Relaxed point defects in Sc5WRu6 (Cmmm)

Each is one defect in a periodic cell, named by the atoms that it adds and removes. Nearby atoms may have rearranged, and its site needn't be the most stable one. Unless it was free, the lattice is the bulk crystal's, which may come from another functional.

One interstitial He atom (HeRu24Sc20W4), relaxed in r2SCAN with the lattice free:
49
Lattice="6.7439 6.7342 0 2.2586 -6.7449 6.3792 4.5172 -13.4897 0" pbc="T T T"
Sc 4.522 -13.465 0.013
Sc 6.75 -11.245 0.01
Sc 2.268 -2.25 0.01
Sc 4.497 -0.03 0.013
Sc 8.921 -8.899 0.109
Sc 6.841 2.138 0.109
Ru 4.516 -11.331 1.641
Ru 6.753 -8.912 1.638
Ru 11.267 -8.903 1.643
Ru 2.265 -4.583 1.638
Ru 6.755 -4.587 1.638
Ru 4.502 -2.164 1.641
Ru 9.007 -2.174 1.638
Ru 4.496 2.142 1.643
Ru 6.768 -13.492 1.697
Ru 4.509 -6.748 1.68
Ru 9.002 -6.748 1.7
Ru 6.761 -0.013 1.7
Sc 9.037 -4.516 3.145
Sc 6.725 -2.245 3.145
W 4.522 -13.489 3.194
W 9.014 -13.496 3.194
Sc 6.766 -11.231 3.193
Sc 11.263 -11.23 3.212
Sc 4.525 -9.014 3.175
Sc 9.016 -9.021 3.212
W 6.752 -6.769 3.177
W 2.267 -6.727 3.177
Sc 4.494 -4.481 3.175
Sc 2.252 -2.264 3.193
Ru 9.025 -15.657 4.743
Ru 6.768 -13.492 4.694
Ru 4.51 -11.328 4.743
Ru 9.014 -11.333 4.743
Ru 6.764 -8.914 4.738
Ru 11.265 -8.917 4.743
Ru 9.008 -6.751 4.699
Ru 4.509 -6.748 4.682
Ru 6.684 -4.688 4.723
Ru 2.255 -4.581 4.738
Ru 9.078 -2.073 4.723
Ru 6.754 -0.009 4.699
He 7.881 -3.38 5.403
Sc 6.771 -15.747 6.376
Sc 4.541 -13.515 6.376
Sc 8.994 -13.47 6.376
Sc 6.764 -11.238 6.376
Sc 11.263 -11.248 6.377
Sc 9.016 -9.003 6.377

One interstitial F atom (FRu36Sc30W6), relaxed in r2SCAN with the lattice free:
73
Lattice="6.7207 -6.7174 6.4303 6.7207 -6.7173 -6.4303 6.7207 6.7174 -6.4303" pbc="T T T"
Sc 15.688 -2.259 -9.652
Sc 11.208 -2.291 -9.585
Ru 11.208 -4.594 -8.086
Ru 15.706 -4.585 -8.114
Ru 8.953 -2.172 -8.07
Ru 13.464 -2.172 -8.07
Ru 8.953 2.157 -8.07
Ru 11.208 -0.008 -8.034
Sc 8.959 -4.495 -6.436
Sc 13.457 -4.495 -6.436
Sc 15.693 -2.254 -6.436
Sc 11.208 -2.245 -6.436
Sc 8.96 -0.008 -6.436
Sc 11.208 2.23 -6.436
Ru 6.71 -4.585 -4.759
Ru 11.208 -4.594 -4.787
Ru 15.706 -4.585 -4.759
Ru 8.953 -2.172 -4.803
Ru 13.464 -2.172 -4.803
Ru 11.208 -0.008 -4.839
Ru 8.953 2.157 -4.803
Ru 6.71 4.57 -4.759
Ru 8.958 -6.725 -4.725
Ru 13.458 -6.725 -4.725
Ru 6.707 -0.008 -4.741
Ru 17.929 -6.725 -4.392
Sc 11.208 -2.291 -3.288
W 8.952 -0.008 -3.283
Sc 13.448 -8.976 -3.222
W 6.744 -6.725 -3.16
W 11.208 -6.725 -3.221
W 15.673 -6.725 -3.16
Sc 8.968 -4.473 -3.222
Sc 13.448 -4.473 -3.222
Sc 4.487 -4.441 -3.155
Sc 6.728 -2.259 -3.221
Sc 15.688 -2.259 -3.221
W 4.487 -0.008 -3.222
Sc 6.728 2.244 -3.22
Ru 11.208 -0.008 -2.051
Ru 13.431 -11.302 -1.684
Ru 11.208 -8.888 -1.658
Ru 8.989 -6.725 -1.702
Ru 13.428 -6.725 -1.702
Ru 11.208 -4.561 -1.658
Ru 4.487 -2.138 -1.655
Ru 8.986 -2.147 -1.684
Ru 13.431 -2.147 -1.684
Ru 2.237 -0.008 -1.718
Ru 6.738 -0.008 -1.718
Ru 6.743 -4.561 -1.639
Sc 11.208 -11.159 -0.006
Sc 13.443 -8.971 -0.006
Sc 6.736 -6.725 -0.006
Sc 11.208 -6.725 -0.006
Sc 8.973 -4.479 -0.006
Sc 13.443 -4.479 -0.006
Sc 11.208 -2.291 -0.006
Sc 2.238 -2.237 -0.006
Sc 6.736 -2.237 -0.006
Sc 0.043 -0.008 -0.006
Sc 4.487 -0.008 -0.006
Sc 8.932 -0.008 -0.006
F 11.208 -0.008 -0.006
Ru 11.208 -8.888 1.646
Ru 6.743 -4.561 1.627
Ru 11.208 -4.561 1.646
Ru 4.487 -2.138 1.643
Ru 8.989 -6.725 1.69
Ru 8.986 -2.147 1.672
W 6.744 -6.725 3.147
Sc 4.487 -4.441 3.143
Sc 8.968 -4.473 3.21

One interstitial S atom (Ru36SSc30W6), relaxed in r2SCAN with the lattice free:
73
Lattice="-6.7955 6.8137 -6.3825 6.7507 6.769 6.3825 6.7507 6.769 -6.3825" pbc="T T T"
Sc 2.217 11.286 -9.574
W -0.043 13.574 -9.56
Sc -2.298 11.31 -9.538
Ru 2.208 13.534 -8.068
Ru 4.719 15.402 -8.117
Ru -2.311 8.996 -8.018
Ru 2.217 8.983 -8.038
Ru -0.05 11.407 -8.019
Ru 4.49 11.361 -8.038
S 3.331 16.963 -7.744
Sc -6.756 6.845 -6.383
Sc 2.22 6.875 -6.37
Sc 4.499 9.047 -6.388
Sc -4.529 9.073 -6.377
Sc -0.057 9.068 -6.398
Sc 2.208 11.297 -6.388
Sc 4.487 13.469 -6.37
Sc 2.07 15.672 -6.209
Ru -2.267 8.955 -4.753
Ru 2.246 8.966 -4.752
Ru 4.461 11.378 -4.752
Ru -4.531 6.791 -4.695
Ru -0.026 6.779 -4.715
Ru 4.512 6.809 -4.668
Ru 6.746 8.938 -4.744
Ru -0.039 11.406 -4.744
Ru 2.195 13.535 -4.668
Ru 6.733 13.566 -4.715
Ru 4.48 15.696 -4.731
Ru 6.743 18.189 -4.723
W -2.24 6.689 -3.251
Sc 8.952 8.979 -3.251
Sc -2.245 11.366 -3.251
W 8.948 13.655 -3.251
Sc 0.009 4.485 -3.202
W 2.243 6.765 -3.185
Sc 0.048 9.039 -3.248
Sc 4.482 9.053 -3.19
Sc 2.226 11.291 -3.19
Sc 6.659 11.305 -3.248
W 4.465 13.579 -3.185
Sc 6.698 15.859 -3.202
Ru 0.07 6.72 -1.706
Ru 4.493 6.769 -1.685
Ru 8.739 11.712 -1.735
Ru 2.214 13.575 -1.685
Ru 6.637 13.624 -1.706
Ru 11.25 13.579 -1.685
Ru 0.006 2.168 -1.636
Ru 2.267 4.579 -1.636
Ru 2.251 8.95 -1.648
Ru 6.715 8.934 -1.641
Ru -0.008 11.411 -1.641
Ru 4.456 11.394 -1.648
Sc 0.014 4.507 -0.016
Sc 4.486 4.503 0.005
Sc 6.713 6.73 0
Sc 2.253 6.769 -0.014
Sc 0.037 9.02 0
Sc 4.481 9.031 -0.012
Sc 2.226 11.313 -0.012
Sc 6.67 11.324 0
Sc 4.454 13.575 -0.014
Sc 11.388 11.441 0.174
Ru 2.223 4.62 1.63
Ru 2.235 8.991 1.612
Ru 4.472 11.353 1.612
Ru 4.488 6.785 1.687
Ru 6.715 8.924 1.66
Ru 8.977 11.417 1.651
W 6.75 6.77 3.205
Sc 9.005 9.035 3.227
Sc 4.49 9.058 3.191

One interstitial Li atom (LiRu36Sc30W6), relaxed in r2SCAN with the lattice free:
73
Lattice="6.724 -6.7237 6.3666 6.724 -6.7238 -6.3666 6.7928 6.7924 -6.3666" pbc="T T T"
Sc 11.245 -2.211 -9.584
Sc 15.764 -2.195 -9.563
Ru 11.233 0.048 -8.072
Ru 11.234 -4.533 -8.017
Ru 15.739 -4.517 -8.014
Ru 8.998 -2.115 -8.017
Ru 13.487 -2.115 -8.024
Ru 9.004 2.216 -8.009
Sc 6.842 -6.606 -6.377
Sc 9.013 -4.425 -6.377
Sc 13.479 -4.443 -6.377
Sc 11.219 -2.222 -6.377
Sc 15.74 -2.193 -6.377
Sc 8.996 0.049 -6.377
Sc 13.39 -0.041 -6.377
Sc 11.244 2.306 -6.377
Ru 8.999 -6.695 -4.682
Ru 13.476 -6.687 -4.695
Ru 18.021 -6.603 -4.682
Ru 6.745 -4.532 -4.73
Ru 11.234 -4.533 -4.736
Ru 15.739 -4.517 -4.74
Ru 8.998 -2.115 -4.736
Ru 13.487 -2.115 -4.73
Ru 6.756 0.04 -4.695
Ru 11.233 0.048 -4.682
Ru 9.004 2.216 -4.745
Ru 6.835 4.665 -4.732
Sc 13.463 -8.949 -3.187
W 6.719 -6.72 -3.193
W 11.235 -6.704 -3.203
W 15.721 -6.667 -3.184
Sc 4.468 -4.452 -3.19
Sc 8.987 -4.436 -3.17
Sc 13.492 -4.422 -3.2
Sc 6.739 -2.225 -3.2
Sc 11.245 -2.211 -3.17
Sc 15.764 -2.195 -3.19
W 4.511 0.02 -3.184
W 8.997 0.057 -3.203
Sc 6.768 2.302 -3.187
Ru 13.469 -11.256 -1.657
Ru 8.935 -6.768 -1.705
Ru 13.48 -6.684 -1.692
Ru 6.672 -4.588 -1.655
Ru 11.242 -4.581 -1.677
Ru 8.99 -2.066 -1.677
Ru 13.559 -2.059 -1.655
Ru 2.275 0.029 -1.705
Ru 6.752 0.037 -1.692
Ru 11.297 0.121 -1.705
Ru 11.216 -8.854 -1.647
Ru 4.503 -2.139 -1.642
Sc 11.216 -11.178 -0.01
Sc 13.477 -8.928 -0.01
Sc 11.217 -6.701 -0.01
Sc 8.669 -4.807 -0.01
Sc 13.464 -4.422 -0.01
Li 10.116 -3.324 -0.01
Sc 2.264 -2.229 -0.01
Sc 6.768 -2.225 -0.01
Sc 11.563 -1.84 -0.01
Sc 4.512 0.028 -0.01
Sc 9.015 0.054 -0.01
Ru 11.216 -8.854 1.627
Ru 6.672 -4.588 1.635
Ru 4.503 -2.139 1.622
Ru 8.935 -6.768 1.685
Ru 11.242 -4.581 1.657
Ru 8.99 -2.066 1.657
Sc 8.987 -4.436 3.149
W 6.719 -6.72 3.173
Sc 4.468 -4.452 3.17

One interstitial N atom (NRu36Sc30W6), relaxed in r2SCAN with the lattice free:
73
Lattice="6.7226 -6.7261 6.4066 6.7226 -6.7261 -6.4066 6.7226 6.7261 -6.4066" pbc="T T T"
Sc 11.211 -2.309 -9.56
Sc 15.689 -2.258 -9.618
Ru 11.211 -4.597 -8.052
Ru 15.703 -4.573 -8.086
Ru 8.962 -2.172 -8.045
Ru 13.46 -2.172 -8.045
Ru 11.211 -0.008 -8.047
Ru 8.962 2.157 -8.045
Sc 8.955 -4.505 -6.413
Sc 13.467 -4.505 -6.413
Sc 11.211 -2.256 -6.413
Sc 8.963 -0.008 -6.413
Sc 8.955 4.49 -6.413
Ru 11.211 -4.597 -4.774
Ru 8.962 -2.172 -4.781
Ru 13.46 -2.172 -4.781
Ru 11.211 -0.008 -4.778
Ru 8.962 2.157 -4.781
Ru 8.967 -6.734 -4.707
Ru 13.456 -6.734 -4.707
Ru 6.72 -4.573 -4.739
Ru 15.703 -4.573 -4.739
Ru 6.719 -0.008 -4.727
Ru 6.72 4.558 -4.739
Ru 17.934 -6.734 -4.511
Sc 11.211 -2.309 -3.265
W 8.968 -0.008 -3.259
Sc 13.457 -8.984 -3.212
W 6.732 -6.734 -3.16
W 11.211 -6.734 -3.212
W 15.691 -6.734 -3.16
Sc 8.966 -4.483 -3.212
Sc 13.457 -4.483 -3.212
Sc 4.489 -4.433 -3.154
Sc 6.734 -2.258 -3.207
Sc 15.689 -2.258 -3.207
W 4.489 -0.008 -3.207
Sc 6.734 2.243 -3.207
Ru 11.211 -0.008 -1.908
Ru 13.443 -11.299 -1.68
Ru 11.211 -8.886 -1.659
Ru 8.981 -6.734 -1.692
Ru 13.442 -6.734 -1.692
Ru 11.211 -4.581 -1.659
Ru 8.98 -2.168 -1.68
Ru 13.443 -2.168 -1.68
Ru 2.244 -0.008 -1.712
Ru 6.733 -0.008 -1.712
Ru 6.738 -4.569 -1.638
Ru 4.489 -2.144 -1.645
Sc 11.211 -11.195 -0.006
Sc 8.974 -8.98 -0.006
Sc 13.449 -8.98 -0.006
Sc 6.737 -6.734 -0.006
Sc 11.211 -6.734 -0.006
Sc 4.489 -4.485 -0.006
Sc 8.974 -4.488 -0.006
Sc 13.449 -4.488 -0.006
Sc 11.211 -2.272 -0.006
Sc 6.745 -2.236 -0.006
Sc 4.489 -0.008 -0.006
Sc 8.978 -0.008 -0.006
N 11.211 -0.008 -0.006
Sc 13.445 -0.008 -0.006
Ru 11.211 -8.886 1.647
Ru 6.738 -4.569 1.626
Ru 11.211 -4.581 1.647
Ru 4.489 -2.145 1.633
Ru 8.981 -6.734 1.68
Ru 8.98 -2.168 1.667
W 6.732 -6.734 3.148
Sc 4.489 -4.433 3.141
Sc 8.966 -4.483 3.199

One interstitial O atom (ORu36Sc30W6), relaxed in r2SCAN with the lattice free:
73
Lattice="6.7154 -6.711 6.4237 6.7153 -6.7109 -6.4237 6.7153 6.711 -6.4237" pbc="T T T"
Sc 15.653 -2.264 -9.578
Sc 11.176 -2.232 -9.639
W 13.407 0.015 -9.581
Ru 11.164 -4.551 -8.106
Ru 15.653 -4.563 -8.07
Ru 8.938 -2.147 -8.08
Ru 13.4 -2.147 -8.058
Ru 11.157 0.015 -8.116
Ru 8.938 2.178 -8.08
Sc 6.739 -6.695 -6.426
O 8.938 -6.696 -6.426
Sc 11.136 -6.696 -6.426
Sc 15.653 -6.696 -6.426
Sc 8.938 -4.504 -6.426
Sc 13.397 -4.477 -6.426
Sc 17.909 -4.477 -6.426
Sc 11.159 -2.239 -6.426
Sc 15.653 -2.224 -6.426
Sc 8.938 0.015 -6.426
Sc 13.4 0.015 -6.426
Ru 15.653 -4.563 -4.782
Ru 8.938 -2.147 -4.772
Ru 13.4 -2.147 -4.794
Ru 8.938 2.178 -4.772
Ru 13.406 -6.696 -4.715
Ru 17.901 -6.696 -4.715
Ru 6.712 -4.551 -4.745
Ru 11.164 -4.551 -4.745
Ru 6.719 0.015 -4.736
Ru 11.157 0.015 -4.736
Ru 6.712 4.582 -4.745
Ru 8.938 -6.696 -4.425
Sc 15.653 -2.264 -3.274
W 4.468 0.015 -3.271
W 13.407 0.015 -3.271
Sc 13.415 -8.943 -3.215
W 11.184 -6.696 -3.157
W 15.653 -6.696 -3.214
Sc 4.461 -4.448 -3.215
Sc 8.938 -4.416 -3.154
Sc 13.415 -4.448 -3.215
Sc 6.699 -2.232 -3.213
Sc 11.176 -2.232 -3.213
W 8.938 0.015 -3.214
Sc 6.699 2.263 -3.213
Ru 2.222 0.015 -2.003
Ru 13.427 -11.262 -1.683
Ru 13.434 -6.696 -1.692
Ru 4.449 -2.129 -1.683
Ru 13.427 -2.129 -1.683
Ru 6.69 0.015 -1.713
Ru 11.185 0.015 -1.713
Ru 11.191 -8.858 -1.634
Ru 8.938 -6.696 -1.603
Ru 6.685 -4.533 -1.634
Ru 11.191 -4.533 -1.634
Ru 8.938 -2.117 -1.646
Sc 13.431 -8.95 -0.002
Sc 11.191 -6.696 -0.002
Sc 8.938 -4.456 -0.002
Sc 4.444 -4.441 -0.002
Sc 13.431 -4.441 -0.002
Sc 2.222 -2.176 -0.002
Sc 6.681 -2.203 -0.002
Sc 11.194 -2.203 -0.002
Ru 11.191 -8.858 1.63
Ru 8.938 -6.696 1.598
Ru 6.685 -4.533 1.63
Ru 11.191 -4.533 1.63
Ru 8.938 -2.117 1.642
Ru 4.449 -2.129 1.678
Sc 8.938 -4.416 3.15
Sc 4.461 -4.448 3.21

One interstitial B atom (BRu36Sc30W6), relaxed in r2SCAN with the lattice free:
73
Lattice="6.7467 -6.7367 6.3975 6.7467 -6.7367 -6.3975 6.7467 6.7367 -6.3975" pbc="T T T"
Sc 11.252 -2.306 -9.557
Sc 15.747 -2.272 -9.602
Ru 15.749 -4.585 -8.067
Ru 11.252 -0.008 -8.053
Ru 11.252 -4.598 -8.046
Ru 8.996 -2.171 -8.036
Ru 13.507 -2.171 -8.036
Ru 8.996 2.156 -8.036
Sc 9.006 -4.493 -6.404
Sc 13.497 -4.493 -6.404
Sc 11.252 -2.258 -6.404
Sc 6.765 -2.248 -6.404
Sc 15.738 -2.248 -6.404
Sc 8.997 -0.008 -6.404
Sc 6.765 2.233 -6.404
Sc 9.006 4.478 -6.404
Ru 11.252 -4.598 -4.761
Ru 8.996 -2.171 -4.772
Ru 13.507 -2.171 -4.772
Ru 11.252 -0.008 -4.755
Ru 8.996 2.156 -4.772
Ru 9.017 -6.744 -4.699
Ru 13.487 -6.744 -4.699
Ru 6.754 -4.585 -4.74
Ru 15.749 -4.585 -4.74
Ru 6.748 -0.008 -4.717
Ru 6.754 4.57 -4.74
Ru 17.998 -6.744 -4.529
Sc 11.252 -2.306 -3.25
W 8.971 -0.008 -3.252
Sc 13.503 -9.009 -3.205
W 6.785 -6.744 -3.158
W 11.252 -6.744 -3.204
W 15.718 -6.744 -3.158
Sc 9 -4.48 -3.205
Sc 13.503 -4.48 -3.205
Sc 4.505 -4.446 -3.16
Sc 6.756 -2.272 -3.205
Sc 15.747 -2.272 -3.205
W 4.505 -0.008 -3.205
Sc 6.756 2.257 -3.205
Ru 11.252 -0.008 -1.881
Ru 13.501 -11.321 -1.669
Ru 11.252 -8.889 -1.657
Ru 9.008 -6.744 -1.693
Ru 13.495 -6.744 -1.693
Ru 11.252 -4.599 -1.657
Ru 9.002 -2.167 -1.669
Ru 13.501 -2.167 -1.669
Ru 2.27 -0.008 -1.711
Ru 6.74 -0.008 -1.711
Ru 6.76 -4.581 -1.638
Ru 4.505 -2.154 -1.648
Sc 11.252 -11.124 -0.006
Sc 6.759 -6.744 -0.006
Sc 11.252 -6.744 -0.006
Sc 4.505 -4.494 -0.006
Sc 8.991 -4.504 -0.006
Sc 11.252 -2.364 -0.006
Sc 6.751 -2.259 -0.006
Sc 0.113 -0.008 -0.006
Sc 4.505 -0.008 -0.006
Sc 8.897 -0.008 -0.006
B 11.252 -0.008 -0.006
Ru 11.252 -8.889 1.644
Ru 6.76 -4.581 1.626
Ru 11.252 -4.599 1.644
Ru 4.505 -2.154 1.636
Ru 9.008 -6.744 1.68
Ru 9.002 -2.167 1.657
W 6.785 -6.744 3.145
Sc 4.505 -4.446 3.147
Sc 9 -4.48 3.193

One interstitial C atom (CRu36Sc30W6), relaxed in r2SCAN with the lattice free:
73
Lattice="6.742 -6.7349 6.3948 6.742 -6.7349 -6.3948 6.742 6.7349 -6.3948" pbc="T T T"
Sc 11.244 -2.31 -9.552
Sc 15.736 -2.268 -9.6
Ru 15.742 -4.581 -8.066
Ru 11.244 -0.008 -8.07
Ru 11.244 -4.597 -8.04
Ru 8.99 -2.172 -8.033
Ru 13.498 -2.172 -8.033
Ru 8.99 2.157 -8.033
Sc 8.994 -4.497 -6.401
Sc 13.494 -4.497 -6.401
Sc 11.244 -2.257 -6.401
Sc 6.756 -2.249 -6.401
Sc 15.731 -2.249 -6.401
Sc 8.992 -0.008 -6.401
Sc 6.756 2.234 -6.401
Sc 8.994 4.482 -6.401
Ru 11.244 -4.597 -4.762
Ru 8.99 -2.172 -4.769
Ru 13.498 -2.172 -4.769
Ru 8.99 2.157 -4.769
Ru 9.006 -6.742 -4.699
Ru 13.481 -6.742 -4.699
Ru 6.745 -4.581 -4.736
Ru 15.742 -4.581 -4.736
Ru 6.744 -0.008 -4.716
Ru 11.244 -0.008 -4.732
Ru 6.745 4.565 -4.736
Ru 17.986 -6.742 -4.573
W 8.971 -0.008 -3.254
Sc 13.494 -9.003 -3.205
W 6.774 -6.742 -3.153
W 11.244 -6.742 -3.205
W 15.713 -6.742 -3.153
Sc 8.994 -4.482 -3.205
Sc 13.494 -4.482 -3.205
Sc 4.502 -4.44 -3.157
Sc 6.752 -2.268 -3.202
Sc 11.244 -2.31 -3.25
Sc 15.736 -2.268 -3.202
W 4.502 -0.008 -3.202
Sc 6.752 2.253 -3.202
Ru 11.244 -0.008 -1.834
Ru 13.487 -11.315 -1.671
Ru 11.244 -8.889 -1.656
Ru 9.001 -6.742 -1.691
Ru 13.486 -6.742 -1.691
Ru 11.244 -4.596 -1.656
Ru 9 -2.169 -1.671
Ru 13.487 -2.169 -1.671
Ru 2.264 -0.008 -1.708
Ru 6.739 -0.008 -1.708
Ru 6.756 -4.578 -1.638
Ru 4.502 -2.153 -1.645
Sc 11.244 -11.145 -0.006
Sc 6.754 -6.742 -0.006
Sc 11.244 -6.742 -0.006
Sc 4.502 -4.493 -0.006
Sc 8.989 -4.501 -0.006
Sc 6.752 -2.253 -0.006
Sc 11.244 -2.34 -0.006
Sc 0.082 -0.008 -0.006
Sc 4.502 -0.008 -0.006
Sc 8.921 -0.008 -0.006
C 11.244 -0.008 -0.006
Ru 11.244 -8.889 1.643
Ru 6.756 -4.578 1.626
Ru 11.244 -4.596 1.643
Ru 4.502 -2.153 1.633
Ru 9.001 -6.742 1.679
Ru 9 -2.169 1.659
W 6.774 -6.742 3.14
Sc 4.502 -4.44 3.145
Sc 8.994 -4.482 3.193

One interstitial Cl atom (ClRu36Sc30W6), relaxed in r2SCAN with the lattice free:
73
Lattice="-6.7983 6.8168 -6.3861 6.742 6.7607 6.386 6.742 6.7606 -6.386" pbc="T T T"
Sc 2.138 15.776 -9.651
Sc 2.206 11.28 -9.58
W -0.058 13.567 -9.567
Sc -2.311 11.305 -9.546
Ru 2.204 13.534 -8.076
Ru 4.738 15.363 -8.11
Ru -2.318 8.996 -8.02
Ru 2.209 8.98 -8.04
Ru -0.059 11.406 -8.024
Ru 4.477 11.351 -8.04
Cl 3.315 16.954 -7.804
Sc -6.772 6.838 -6.389
Sc 2.212 6.865 -6.366
Sc 4.488 9.038 -6.391
Sc -4.537 9.071 -6.384
Sc -0.064 9.063 -6.399
Sc 2.199 11.293 -6.391
Sc -0.082 13.549 -6.389
Sc 4.475 13.466 -6.366
Sc 2.084 15.694 -6.219
Ru 2.238 8.961 -4.753
Ru 4.449 11.37 -4.753
Ru -4.538 6.791 -4.701
Ru -0.033 6.775 -4.712
Ru 4.503 6.791 -4.677
Ru 6.737 8.925 -4.747
Ru -2.276 8.953 -4.749
Ru -0.05 11.405 -4.747
Ru 2.184 13.54 -4.677
Ru 6.72 13.555 -4.712
Ru 4.472 15.685 -4.73
Ru 6.713 18.174 -4.73
W -2.249 6.684 -3.254
Sc -2.25 11.371 -3.264
W 8.935 13.647 -3.254
Sc 0.004 4.482 -3.197
W 2.234 6.763 -3.18
Sc 0.04 9.039 -3.247
Sc 4.472 9.045 -3.193
Sc 2.215 11.286 -3.193
Sc 6.647 11.292 -3.247
W 4.453 13.567 -3.18
Sc 6.683 15.849 -3.197
Ru 0.071 6.716 -1.702
Ru 4.489 6.762 -1.688
Ru 8.691 11.729 -1.724
Ru 2.198 13.569 -1.688
Ru 6.616 13.615 -1.702
Ru 11.224 13.558 -1.689
Ru 0.004 2.164 -1.638
Ru 2.263 4.574 -1.634
Ru 2.246 8.944 -1.647
Ru 6.712 8.933 -1.644
Ru -0.025 11.397 -1.644
Ru 4.441 11.386 -1.647
Sc 0.009 4.507 -0.013
Sc 4.481 4.499 0.002
Sc 2.247 6.765 -0.014
Sc 0.03 9.021 0.011
Sc 4.474 9.024 -0.013
Sc 2.213 11.307 -0.013
Sc 6.657 11.309 0.011
Sc 4.44 13.566 -0.014
Sc 11.345 11.398 0.167
Ru 2.221 4.617 1.637
Ru 2.23 8.984 1.616
Ru 4.457 11.347 1.616
Ru 4.483 6.779 1.685
Ru 6.716 8.917 1.656
Ru 8.957 11.406 1.656
W 6.745 6.764 3.205
Sc 8.998 9.026 3.226
Sc 4.481 9.051 3.192

One interstitial H atom (HRu36Sc30W6), relaxed in r2SCAN with the lattice free:
73
Lattice="-6.7371 6.735 -6.3644 6.7281 6.7261 6.3644 6.7281 6.7261 -6.3644" pbc="T T T"
Sc -2.253 11.199 -9.543
Sc 2.236 11.197 -9.547
W -0.01 13.457 -9.546
Ru -2.25 8.885 -8
Ru 2.239 8.887 -8.002
Ru -0.007 11.305 -8
Ru 4.482 11.292 -8.002
Ru 2.241 13.455 -8.047
Ru 4.536 15.549 -8
H 3.356 16.82 -7.885
Sc 2.236 6.743 -6.358
Sc -4.491 8.974 -6.367
Sc -0.01 8.971 -6.368
Sc 4.485 8.967 -6.367
Sc -2.254 11.215 -6.367
Sc 2.236 11.213 -6.367
Sc 4.485 13.436 -6.358
Sc -0.011 13.455 -6.367
Sc 2.219 15.68 -6.338
Ru -4.492 6.727 -4.684
Ru -0.005 6.725 -4.683
Ru 4.486 6.724 -4.681
Ru -2.247 8.883 -4.728
Ru 2.242 8.884 -4.733
Ru 6.728 8.876 -4.733
Ru -0.007 11.304 -4.733
Ru 4.478 11.295 -4.733
Ru 2.234 13.455 -4.681
Ru 6.726 13.454 -4.683
Ru 4.482 15.605 -4.733
Ru 6.721 18.03 -4.73
Sc 0.001 4.463 -3.182
W -2.241 6.708 -3.193
W 2.239 6.723 -3.179
Sc 0.009 8.985 -3.193
Sc 4.482 8.982 -3.183
Sc 8.959 8.965 -3.2
Sc -2.239 11.215 -3.2
Sc 2.239 11.197 -3.183
Sc 6.711 11.194 -3.193
W -0.007 13.458 -3.181
W 4.482 13.457 -3.179
W 8.961 13.472 -3.193
Sc 6.719 15.716 -3.182
Ru -0.001 6.727 -1.685
Ru 4.487 6.725 -1.685
Ru 2.234 13.455 -1.685
Ru 6.721 13.453 -1.685
Ru 11.208 13.451 -1.682
Ru -0.001 2.148 -1.636
Ru 2.243 4.569 -1.636
Ru 2.244 8.88 -1.636
Ru 6.728 8.882 -1.635
Ru -0.008 11.298 -1.635
Ru 4.477 11.299 -1.636
Ru 8.913 11.357 -1.636
Sc 0.002 4.482 -0.004
Sc 2.242 6.723 -0.004
Sc 0.009 8.967 0.005
Sc 4.483 8.965 -0.004
Sc 2.237 11.215 -0.004
Sc 6.712 11.213 0.005
Sc 11.229 11.225 0.026
Sc -0.006 13.459 -0.002
Sc 4.479 13.457 -0.004
Ru 2.239 4.571 1.636
Ru 2.242 8.884 1.632
Ru 6.727 8.876 1.634
Ru 4.479 11.295 1.632
Ru 8.966 11.3 1.631
Ru 4.484 6.727 1.68
Sc 4.484 8.983 3.182
Sc 8.974 8.981 3.186
